Relaxed surfaces of SbSc3Te2 (R-3m)

Miller indices refer to the conventional cell with roughly a = 4.1 Å, c = 30.6 Å. A slab's termination, or an adsorbate's site, needn't be the most stable one. Unless it was free, the lattice is the bulk crystal's, which may come from another functional.

A (01-12) slab (4 Sb, 12 Sc and 8 Te atoms), relaxed in r2SCAN:
24
Lattice="4.1668 0 0 0 10.5041 0 0 0 28.5667" pbc="T T F"
Te 0 2.159 7.458
Sc 2.083 0.217 8.452
Sb 0 8.763 8.836
Sc 2.083 3.389 9.085
Sc 2.083 7.109 9.95
Te 0 4.992 10.487
Te 2.083 1.332 11.081
Sc 0 9.807 11.683
Sc 0 2.805 12.537
Sb 2.083 8.041 12.598
Sc 0 6.154 13.264
Te 2.083 4.182 14.1
Te 0 0.537 14.467
Sc 2.083 9.069 15.303
Sc 2.083 1.914 16.03
Sb 0 7.182 15.969
Sc 2.083 5.416 16.884
Te 0 3.387 17.486
Te 2.083 10.231 18.08
Sc 0 8.114 18.617
Sc 0 1.33 19.482
Sb 2.083 6.46 19.731
Sc 0 4.502 20.115
Te 2.083 2.56 21.109

A (0 2 -2 13) slab (16 Sb, 48 Sc and 32 Te atoms), relaxed in r2SCAN:
96
Lattice="8.3336 0 0 2.0834 25.7433 0 0 0 26.3662" pbc="T T F"
Sc 8.333 11.679 7.967
Te 8.334 0.843 8.107
Te 4.166 0.858 8.107
Sb 4.167 4.901 8.075
Sb 8.334 4.967 8.092
Te 8.334 8.956 8.091
Te 4.167 9.069 8.149
Sc 2.157 6.883 8.416
Sc 6.177 6.884 8.416
Sc 2.059 2.942 8.5
Sc 6.274 2.941 8.5
Te 2.159 12.88 9.183
Te 6.174 12.88 9.183
Sb 2.07 17.015 9.229
Sb 6.264 17.014 9.233
Sc 2.093 23.982 9.329
Sc 6.241 23.99 9.324
Sc 8.334 15.002 9.633
Sc 4.166 15.079 9.619
Te 2.086 21.126 9.559
Te 6.248 21.131 9.56
Sc 4.168 18.911 9.777
Sc 8.333 18.925 9.779
Sc 2.072 9.936 10.073
Sc 6.262 9.936 10.073
Sc 4.167 1.029 11.086
Sc 8.333 1.032 11.099
Sc 4.167 4.989 11.118
Sc 8.334 4.979 11.122
Te 4.165 24.634 11.139
Te 8.335 24.629 11.126
Te 2.082 7.132 11.242
Te 6.251 7.132 11.241
Sb 2.086 3.011 11.306
Sb 6.248 3.012 11.306
Sc 4.165 21.756 11.677
Sc 8.335 21.756 11.679
Te 4.167 10.595 12.142
Te 8.334 10.596 12.138
Sc 2.095 12.773 12.174
Sc 6.239 12.773 12.175
Sc 2.085 16.826 12.217
Sc 6.249 16.827 12.223
Sb 4.167 14.799 12.387
Sb 8.333 14.792 12.401
Te 4.166 18.967 12.631
Te 8.334 18.967 12.633
Sc 4.167 7.813 13.167
Sc 8.334 7.786 13.199
Te 2.084 22.376 13.736
Te 6.25 22.376 13.733
Sb 4.167 0.808 13.965
Sb 8.333 0.801 13.979
Sc 4.165 24.516 14.149
Sc 8.335 24.515 14.143
Sc 2.072 2.827 14.192
Sc 6.261 2.827 14.191
Te 4.167 5.003 14.228
Te 8.334 5.005 14.224
Sc 2.085 19.587 14.689
Sc 6.248 19.587 14.688
Te 2.084 8.468 15.125
Te 6.249 8.468 15.125
Sb 2.081 12.589 15.06
Sb 6.252 12.588 15.06
Sc 4.167 10.621 15.245
Sc 8.334 10.611 15.248
Te 2.085 16.709 15.227
Te 6.249 16.714 15.24
Sc 4.167 14.568 15.268
Sc 8.333 14.571 15.281
Sc 2.095 5.664 16.293
Sc 6.238 5.664 16.293
Sc 2.083 22.432 16.589
Sc 6.251 22.418 16.587
Sc 8.334 0.521 16.747
Sc 4.166 0.598 16.733
Te 4.164 20.217 16.807
Te 8.336 20.212 16.806
Sc 4.158 17.361 17.037
Sc 8.343 17.353 17.042
Sb 4.18 24.328 17.137
Sb 8.32 24.329 17.133
Te 2.008 2.72 17.184
Te 6.326 2.72 17.183
Sc 2.108 12.658 17.866
Sc 6.226 12.658 17.866
Sc 2.01 8.716 17.951
Sc 6.324 8.716 17.951
Te 8.334 6.531 18.218
Te 4.167 6.644 18.275
Sb 4.167 10.633 18.274
Sb 8.333 10.699 18.291
Te 8.334 14.741 18.26
Te 4.166 14.756 18.26
Sc 4.167 3.921 18.399

A (01-18) slab (5 Sb, 15 Sc and 10 Te atoms), relaxed in r2SCAN:
30
Lattice="4.1668 0 0 0 14.0409 0 0 0 26.5601" pbc="T T F"
Te 0 4.881 7.411
Sb 0 9.038 7.818
Sc 2.083 6.96 7.952
Sc 0 2.09 8.27
Sc 2.083 10.955 8.403
Te 0 13.213 8.35
Te 2.083 2.535 10.121
Sc 0 4.681 10.398
Sc 2.083 13.647 10.518
Sb 2.083 6.663 10.728
Sc 0 8.664 10.813
Te 2.083 10.76 11.242
Te 0 0.006 12.655
Sc 2.083 2.14 13.034
Sb 0 4.149 13.28
Sc 0 11.169 13.28
Sc 2.083 6.158 13.526
Te 0 8.291 13.905
Te 2.083 11.578 15.318
Sc 0 13.674 15.747
Sb 2.083 1.634 15.833
Sc 2.083 8.692 16.042
Sc 0 3.617 16.162
Te 2.083 5.762 16.439
Te 0 9.125 18.21
Sc 2.083 11.383 18.157
Sc 0 6.207 18.29
Sc 2.083 1.337 18.608
Sb 0 13.3 18.742
Te 0 3.416 19.149

A (1 1 -2 18) slab (8 Sb, 24 Sc and 16 Te atoms), relaxed in r2SCAN:
48
Lattice="7.2171 0 0 2.4057 16.1496 0 0 0 24.2909" pbc="T T F"
Sb 5.968 4.89 7.281
Te 8.248 10.207 7.362
Te 6.172 15.638 7.36
Sc 4.756 2.304 7.838
Sc 6.938 7.497 7.764
Sc 7.34 12.924 7.828
Sb 2.344 3.287 8.703
Te 4.609 8.652 8.798
Te 2.522 14.027 8.771
Sc 3.763 5.768 8.943
Sc 1.526 0.541 9.022
Sc 3.279 11.226 9.029
Sc 7.18 4.326 9.932
Sb 6.217 1.599 10.113
Te 1.23 7.015 10.106
Sc 7.171 9.744 10.109
Sc 7.252 15.195 10.12
Te 5.884 12.395 10.187
Sc 3.75 2.631 11.319
Te 4.853 5.41 11.547
Sc 3.553 8.097 11.51
Sb 2.505 0.015 11.572
Te 2.299 10.805 11.638
Sc 3.543 13.572 11.558
Sc 7.282 1.011 12.733
Te 1.309 3.779 12.653
Te 5.973 9.174 12.744
Sb 8.321 14.569 12.719
Sc 7.273 6.486 12.781
Sc 7.075 11.952 12.972
Te 4.942 2.188 14.104
Sc 3.655 4.839 14.182
Te 2.379 7.569 14.185
Sb 4.609 12.985 14.178
Sc 5.979 15.538 14.171
Sc 3.645 10.257 14.359
Sc 7.547 3.357 15.262
Sc 7.063 8.816 15.348
Sc 9.3 14.043 15.269
Te 1.086 0.556 15.52
Te 6.217 5.931 15.492
Sb 8.481 11.296 15.588
Sc 3.486 1.66 16.463
Sc 3.888 7.086 16.527
Sc 6.069 12.279 16.453
Te 2.578 4.377 16.929
Te 7.059 15.095 16.931
Sb 4.858 9.694 17.01

A (01-15) slab (10 Sb, 30 Sc and 20 Te atoms), relaxed in r2SCAN:
60
Lattice="8.3336 0 0 2.0834 11.8626 0 0 0 30.452" pbc="T T F"
Sc 6.239 1.072 8.087
Te 8.336 10.249 8.507
Te 4.167 10.381 8.552
Sb 4.18 6.243 8.795
Sb 8.322 6.326 8.803
Sc 2.166 8.229 9.02
Sc 6.17 8.239 9.024
Te 4.092 2.286 9.295
Te 8.406 2.268 9.288
Sc 2.051 4.46 9.444
Sc 6.282 4.386 9.467
Sc 2.071 11.356 10.414
Sc 6.264 11.364 10.413
Sc 4.166 6.535 11.822
Sc 8.334 6.54 11.821
Te 2.085 8.692 11.817
Te 6.249 8.695 11.82
Sb 2.083 4.559 12.226
Sb 6.25 4.555 12.245
Sc 4.158 2.539 12.302
Sc 8.342 2.54 12.299
Te 2.082 0.363 12.381
Te 6.251 0.368 12.381
Sc 4.162 9.571 13.69
Sc 8.338 9.557 13.71
Te 8.333 6.846 14.859
Te 4.168 6.852 14.859
Sc 2.085 4.715 15.08
Sc 6.25 4.707 15.101
Sb 4.167 2.715 15.226
Sb 8.334 2.715 15.226
Sc 2.084 0.723 15.351
Sc 6.249 0.715 15.372
Te 2.084 10.446 15.593
Te 6.249 10.44 15.593
Sc 2.079 7.736 16.741
Sc 6.255 7.721 16.762
Te 2.083 5.062 18.071
Te 6.251 5.067 18.071
Sb 2.083 0.875 18.207
Sb 6.251 0.871 18.226
Sc 4.176 2.891 18.15
Sc 8.325 2.89 18.153
Te 4.168 8.598 18.632
Te 8.332 8.601 18.635
Sc 2.083 10.753 18.631
Sc 6.251 10.757 18.63
Sc 4.153 5.929 20.039
Sc 8.346 5.936 20.038
Sc 2.051 1.044 20.985
Sc 6.283 0.97 21.008
Te 4.242 3.144 21.157
Te 8.261 3.162 21.164
Sc 4.247 9.054 21.428
Sc 8.251 9.063 21.432
Sb 2.095 10.966 21.649
Sb 6.237 11.05 21.657
Te 6.25 6.912 21.9
Te 2.081 7.043 21.945
Sc 2.094 4.358 22.365

A (0 2 -2 13) slab (8 Sb, 24 Sc and 16 Te atoms), relaxed in r2SCAN with the first 18 atoms held:
48
Lattice="4.1668 0 0 2.0834 25.7433 0 0 0 25.8004" pbc="T T F"
Sc 2.083 0.408 11.184
Te 4.167 15.01 11.75
Sc 2.083 17.164 11.883
Sb 4.167 19.167 11.901
Sc 2.083 21.171 11.918
Te 4.167 23.325 12.051
Sc 4.167 12.184 12.617
Te 4.167 1.042 13.183
Sc 2.083 3.196 13.316
Sb 4.167 5.2 13.334
Sc 2.083 7.204 13.352
Te 4.167 9.358 13.485
Sc 2.083 23.959 14.051
Te 2.083 12.818 14.616
Sc 4.167 14.972 14.749
Sb 2.083 16.976 14.767
Sc 4.167 18.979 14.785
Te 2.083 21.133 14.918
Te 4.167 5.299 7.417
Sb 4.167 9.457 7.422
Sc 2.083 7.422 7.741
Te 4.167 13.583 7.71
Sc 2.083 11.444 7.818
Sc 4.167 2.654 8.578
Te 2.083 17.23 8.858
Sb 2.083 21.343 8.865
Te 2.083 25.523 9.023
Sc 4.167 19.269 9.132
Sc 4.167 23.293 9.235
Sc 2.083 14.386 9.621
Te 2.083 3.262 10.385
Sc 4.167 5.402 10.428
Sc 4.167 9.395 10.449
Sb 2.083 7.404 10.525
Te 2.083 11.551 10.663
Sc 2.083 9.99 15.653
Sc 4.167 1.02 15.995
Sc 4.167 4.871 16.087
Te 4.167 24.584 16.218
Sb 2.083 2.926 16.41
Te 2.083 6.97 16.417
Sc 4.167 21.749 16.694
Sc 2.083 13.182 17.429
Sc 2.083 17.067 17.539
Sc 4.167 8.336 17.708
Te 4.167 11.056 17.674
Sb 4.167 15.07 17.856
Te 4.167 19.142 17.855

A (1 0 -1 13) slab (12 Sb, 36 Sc and 24 Te atoms), relaxed in r2SCAN:
72
Lattice="8.3336 0 0 -2.0834 18.6834 0 0 0 26.7985" pbc="T T F"
Sb -0.036 3.36 7.224
Te 2.078 16.295 7.689
Te 6.24 16.397 7.666
Sc 0.002 6.041 7.805
Sc -0.043 0.662 7.91
Sc 0.013 14.594 8.617
Sc 4.14 14.583 8.612
Te 2.07 12.422 9.078
Te 6.255 12.453 9.06
Sb 2.269 6.664 9.22
Sb 6.07 6.683 9.217
Te 2.166 0.764 9.611
Sc 1.76 3.788 9.557
Sc 6.548 3.803 9.572
Sc 1.962 9.499 9.607
Sc 6.363 9.524 9.611
Te 6.18 0.773 9.739
Sc 2.063 17.433 10.385
Sc 6.276 17.504 10.474
Sc -0.002 6.64 11.232
Sc -0.006 12.502 11.349
Te 0 15.516 11.291
Te 4.17 15.542 11.261
Sc 4.176 6.714 11.387
Sb 4.161 9.629 11.368
Sc 4.171 12.538 11.361
Te 4.167 3.741 11.481
Sb -0.001 9.574 11.549
Te -0.009 3.708 11.796
Sc 2.124 1.726 12.337
Sc 6.207 1.8 12.495
Te 2.067 18.499 13.236
Te -2.069 18.552 13.257
Sc 2.125 9.757 13.435
Sc 6.2 9.782 13.42
Sb 2.08 12.633 13.394
Sb 6.254 12.652 13.404
Sc 2.133 15.504 13.379
Sc 6.208 15.529 13.364
Te 2.069 6.734 13.541
Te 6.266 6.786 13.562
Sc 4.21 4.803 14.304
Sc -0.04 4.877 14.462
Te 2.092 2.894 15.003
Sb 0.001 15.712 15.249
Te 6.25 2.862 15.318
Sc 4.162 12.748 15.438
Sc 0.006 12.783 15.45
Sb 4.173 15.657 15.431
Sc 4.157 18.572 15.411
Te 4.164 9.744 15.538
Te 0 9.769 15.507
Sc 0.002 18.646 15.566
Sc 2.058 7.782 16.325
Sc 6.271 7.853 16.413
Te 4.237 5.83 17.059
Sc 0.324 2.815 17.242
Sc 3.869 2.8 17.226
Te -0.082 5.838 17.188
Sc 1.971 15.762 17.188
Sc 6.372 15.787 17.191
Sb 2.264 18.603 17.582
Sb 6.064 18.622 17.579
Te 2.078 12.833 17.739
Te 6.264 12.863 17.721
Sc -0.013 10.692 18.181
Sc 4.193 10.703 18.186
Sc 2.127 5.94 18.889
Sc 2.082 0.562 18.993
Te 2.094 8.889 19.133
Te 6.256 8.991 19.11
Sb 2.119 3.243 19.574

A (10-14) slab (5 Sb, 15 Sc and 10 Te atoms), relaxed in r2SCAN:
30
Lattice="4.1668 0 0 0 11.3004 0 0 0 31.5019" pbc="T T F"
Sc 0 11.008 8.148
Te 0 2.388 8.755
Sb 2.083 9.527 9.079
Sc 2.083 4.317 9.549
Te 0 6.245 9.603
Sc 2.083 0.981 10.596
Sc 0 8.871 10.972
Te 2.083 3.572 12.24
Sb 0 0.053 12.428
Sc 0 5.672 12.497
Te 2.083 7.737 12.833
Sc 0 2.453 14.004
Sc 2.083 10.382 14.179
Te 0 5.112 15.431
Sb 2.083 1.536 15.751
Sc 2.083 7.187 15.751
Te 0 9.261 16.071
Sc 2.083 3.991 17.323
Sc 0 0.62 17.498
Te 2.083 6.636 18.669
Sc 0 8.702 19.005
Sb 0 3.02 19.074
Te 2.083 10.802 19.262
Sc 0 5.502 20.53
Sc 2.083 2.092 20.905
Te 0 8.128 21.898
Sc 2.083 10.057 21.953
Sb 2.083 4.846 22.423
Te 0 0.685 22.747
Sc 0 3.365 23.354
